Relaxed structures: ZnN6

One point defect at a time was put into ZnN6: N vacancy (site 6 of 8); N vacancy (site 8 of 8). The perfect cell has 42 atoms. Its lattice was held, and the atoms relaxed.

A neutral N vacancy (site 6 of 8) in ZnN6 (C2), 42-atom cell, spin-polarized, relaxed in HSE06:
41
Lattice="3.0752 0 -6.6029 5.581 -8.6705 -0.1235 -5.581 -8.6705 0.1235" pbc="T T T"
N 2.89 -14.755 -6.58
N 2.961 -13.634 -6.567
N 3.041 -12.418 -6.549
N 3.251 -7.523 -6.486
N 2.965 -6.343 -6.523
N 3.489 -8.621 -6.443
Zn 1.328 -11.491 -6.069
Zn 1.1 -5.803 -6.018
Zn 7.223 -9.328 -5.825
N 5.693 -10.597 -5.673
N 0.091 -13.06 -5.623
N 0.086 -7.478 -5.562
N 5.174 -10.602 -4.571
N 6.79 -7.948 -4.504
N -0.001 -13.338 -4.445
N 1.345 -10.423 -4.402
N -0.148 -7.66 -4.383
N 1.13 -4.757 -4.331
N 4.714 -10.602 -3.546
N 1.561 -16.513 -3.274
N -0.069 -13.595 -3.35
N 1.537 -10.56 -3.267
N -0.351 -7.813 -3.287
N 3.394 -13.629 -3.199
N 1.529 -4.825 -3.248
N -2.272 -10.564 -3.132
N 3.391 -7.672 -2.645
N 1.96 -4.844 -2.17
N 3.101 -13.514 -2.118
N 1.735 -10.588 -2.13
N -3.684 -7.661 -2.061
N -2.32 -10.407 -2.014
N 3.356 -7.975 -1.6
N 2.766 -13.378 -0.96
N -2.395 -10.198 -0.826
Zn 1.759 -11.688 -0.502
Zn 1.09 -4.836 -0.393
Zn -3.774 -8.689 -0.329
N 0.398 -2.238 -0.323
N -0.159 -3.292 -0.24
N 0.177 -1.01 -0.056

A neutral N vacancy (site 6 of 8) in ZnN6 (C2), 42-atom cell, spin-polarized, relaxed in PBEsol:
41
Lattice="2.9728 0 -6.4556 5.5222 -8.3693 -0.061 -5.5222 -8.3693 0.061" pbc="T T T"
N 2.864 -14.371 -6.428
N 2.898 -13.231 -6.428
N 2.941 -12.009 -6.425
N 3.07 -7.427 -6.366
N 2.872 -6.225 -6.4
N 3.22 -8.558 -6.324
Zn 1.227 -11.102 -5.999
Zn 1.062 -5.538 -5.937
Zn 6.983 -8.814 -5.803
N 0.07 -12.7 -5.51
N 5.558 -10.179 -5.535
N 0.036 -7.194 -5.475
N 5.108 -10.206 -4.398
N 1.167 -10.042 -4.36
N 6.579 -7.536 -4.4
N -0.03 -12.909 -4.312
N -0.198 -7.369 -4.289
N 1.085 -4.538 -4.259
N 4.72 -10.215 -3.324
N 1.477 -15.85 -3.24
N -0.097 -13.099 -3.186
N 3.339 -13.112 -3.243
N -2.242 -10.219 -3.233
N 1.453 -10.158 -3.23
N -0.395 -7.512 -3.173
N 1.521 -4.646 -3.18
N 3.348 -7.408 -2.256
N 3.071 -13.008 -2.138
N -2.315 -10.072 -2.1
N 1.744 -10.147 -2.099
N -3.64 -7.332 -2.094
N 1.992 -4.694 -2.104
N 3.275 -7.717 -1.201
N 2.758 -12.878 -0.967
N -2.422 -9.87 -0.903
Zn 1.717 -11.228 -0.496
Zn -3.733 -8.341 -0.402
Zn 1.13 -4.752 -0.353
N 0.39 -2.184 -0.225
N -0.142 -3.265 -0.147
N 0.161 -0.948 -0.062

A neutral N vacancy (site 6 of 8) in ZnN6 (C2), 42-atom cell, spin-polarized, relaxed in r2SCAN:
41
Lattice="3.0863 0 -6.4819 5.4869 -8.4447 -0.1745 -5.4869 -8.4447 0.1745" pbc="T T T"
N 2.956 -14.494 -6.468
N 3.007 -13.361 -6.456
N 3.068 -12.143 -6.441
N 3.23 -7.479 -6.374
N 3.003 -6.284 -6.415
N 3.405 -8.598 -6.324
Zn 1.368 -11.214 -6.001
Zn 1.184 -5.646 -5.91
Zn 7.116 -8.973 -5.834
N 5.683 -10.327 -5.576
N 0.213 -12.795 -5.439
N 0.174 -7.294 -5.41
N 5.189 -10.32 -4.462
N 6.614 -7.591 -4.549
N 1.318 -10.097 -4.38
N 0.098 -12.974 -4.24
N -0.08 -7.456 -4.231
N 1.174 -4.596 -4.249
N 4.756 -10.304 -3.413
N 1.513 -15.976 -3.266
N 3.37 -13.239 -3.289
N -2.351 -10.255 -3.209
N 1.537 -10.24 -3.242
N 1.591 -4.656 -3.165
N 0.009 -13.144 -3.119
N -0.296 -7.593 -3.124
N 3.253 -7.451 -2.471
N 3.079 -13.151 -2.195
N 1.762 -10.254 -2.102
N -2.348 -10.132 -2.075
N 2.041 -4.652 -2.084
N -3.601 -7.383 -2.002
N 3.224 -7.777 -1.428
N 2.737 -13.046 -1.032
N -2.374 -9.946 -0.877
Zn 1.736 -11.385 -0.522
Zn 1.109 -4.782 -0.359
Zn -3.716 -8.44 -0.32
N 0.389 -2.219 -0.263
N -0.168 -3.282 -0.143
N 0.156 -0.977 -0.083

A neutral N vacancy (site 8 of 8) in ZnN6 (C2), 42-atom cell, spin-polarized, relaxed in HSE06:
41
Lattice="3.0752 0 -6.6029 5.581 -8.6705 -0.1235 -5.581 -8.6705 0.1235" pbc="T T T"
N 3.051 -12.431 -6.598
N 2.975 -6.346 -6.596
N 3.501 -8.622 -6.49
N 3.262 -7.525 -6.545
Zn 1.338 -11.503 -6.122
Zn 1.11 -5.808 -6.085
Zn 7.233 -9.33 -5.895
N 0.096 -13.068 -5.684
N 5.703 -10.599 -5.732
N 0.103 -7.485 -5.625
N 5.178 -10.591 -4.633
N 6.809 -7.956 -4.565
N 0.002 -13.359 -4.508
N 1.363 -10.431 -4.458
N -0.129 -7.664 -4.445
N 1.141 -4.761 -4.398
N 4.712 -10.58 -3.61
N -0.068 -13.628 -3.416
N 1.58 -16.522 -3.335
N 3.395 -13.627 -3.264
N 1.537 -10.567 -3.32
N -0.329 -7.815 -3.348
N 1.541 -4.826 -3.315
N -2.216 -10.575 -3.185
N 3.344 -7.664 -2.64
N 3.104 -13.515 -2.182
N 1.715 -10.594 -2.18
N 1.974 -4.841 -2.238
N -2.282 -10.418 -2.069
N -3.664 -7.672 -2.123
N 3.36 -8 -1.605
N 2.773 -13.382 -1.023
N -2.377 -10.209 -0.881
Zn 1.766 -11.695 -0.556
Zn 1.099 -4.838 -0.462
Zn -3.754 -8.699 -0.391
N 0.408 -2.243 -0.392
N -0.152 -3.296 -0.314
N 0.192 -1.016 -0.118
N -0.171 -14.768 -0.024
N -0.101 -13.646 -0.012

A neutral N vacancy (site 8 of 8) in ZnN6 (C2), 42-atom cell, spin-polarized, relaxed in PBEsol:
41
Lattice="2.9728 0 -6.4556 5.5222 -8.3693 -0.061 -5.5222 -8.3693 0.061" pbc="T T T"
N 3.23 -8.564 -6.373
N 3.078 -7.433 -6.422
Zn 1.237 -11.108 -6.056
Zn 1.07 -5.544 -5.996
Zn 6.997 -8.823 -5.851
N 0.081 -12.709 -5.57
N 5.568 -10.184 -5.59
N 0.047 -7.2 -5.531
N 5.115 -10.212 -4.455
N 6.59 -7.54 -4.454
N -0.02 -12.917 -4.371
N 1.17 -10.051 -4.416
N -0.189 -7.374 -4.345
N 1.092 -4.544 -4.318
N 4.721 -10.223 -3.383
N 1.487 -15.854 -3.294
N 3.344 -13.117 -3.302
N -2.244 -10.224 -3.291
N 1.457 -10.163 -3.287
N -0.088 -13.106 -3.245
N -0.389 -7.516 -3.23
N 1.529 -4.653 -3.239
N 3.39 -7.419 -2.317
N 3.078 -13.012 -2.196
N -2.311 -10.078 -2.157
N 1.749 -10.148 -2.156
N 2.001 -4.701 -2.164
N -3.632 -7.336 -2.148
N 3.295 -7.725 -1.262
N 2.767 -12.88 -1.024
N -2.413 -9.876 -0.96
Zn 1.727 -11.231 -0.553
Zn -3.724 -8.347 -0.457
Zn 1.14 -4.759 -0.412
N 0.4 -2.191 -0.282
N -0.132 -3.272 -0.203
N 0.172 -0.954 -0.117
N -0.095 -14.375 -0.02
N -0.062 -13.235 -0.023
N -0.021 -12.013 -0.023
N -0.093 -6.231 -0.006

A neutral N vacancy (site 8 of 8) in ZnN6 (C2), 42-atom cell, spin-polarized, relaxed in r2SCAN:
41
Lattice="3.0863 0 -6.4819 5.4869 -8.4447 -0.1745 -5.4869 -8.4447 0.1745" pbc="T T T"
N 3.01 -6.289 -6.476
N 3.415 -8.601 -6.368
N 3.239 -7.483 -6.425
Zn 1.376 -11.224 -6.056
Zn 1.192 -5.65 -5.97
Zn 7.126 -8.974 -5.897
N 5.694 -10.329 -5.634
N 0.22 -12.803 -5.496
N 0.187 -7.3 -5.468
N 6.63 -7.596 -4.606
N 5.202 -10.323 -4.518
N 1.323 -10.106 -4.435
N 0.101 -12.983 -4.298
N -0.068 -7.461 -4.288
N 1.187 -4.598 -4.309
N 4.771 -10.307 -3.468
N 1.529 -15.982 -3.324
N 3.375 -13.241 -3.348
N -2.324 -10.266 -3.265
N 1.541 -10.246 -3.297
N 0.011 -13.153 -3.177
N -0.284 -7.598 -3.182
N 1.603 -4.663 -3.225
N 3.266 -7.462 -2.517
N 3.085 -13.154 -2.253
N 1.764 -10.257 -2.157
N -2.328 -10.141 -2.131
N -3.583 -7.391 -2.059
N 2.051 -4.664 -2.144
N 3.234 -7.785 -1.473
N 2.745 -13.049 -1.09
N -2.361 -9.955 -0.933
Zn 1.744 -11.389 -0.577
Zn -3.701 -8.449 -0.378
Zn 1.116 -4.787 -0.42
N 0.4 -2.224 -0.322
N -0.16 -3.286 -0.206
N 0.168 -0.981 -0.142
N -0.117 -14.5 -0.041
N -0.068 -13.368 -0.029
N -0.008 -12.15 -0.013
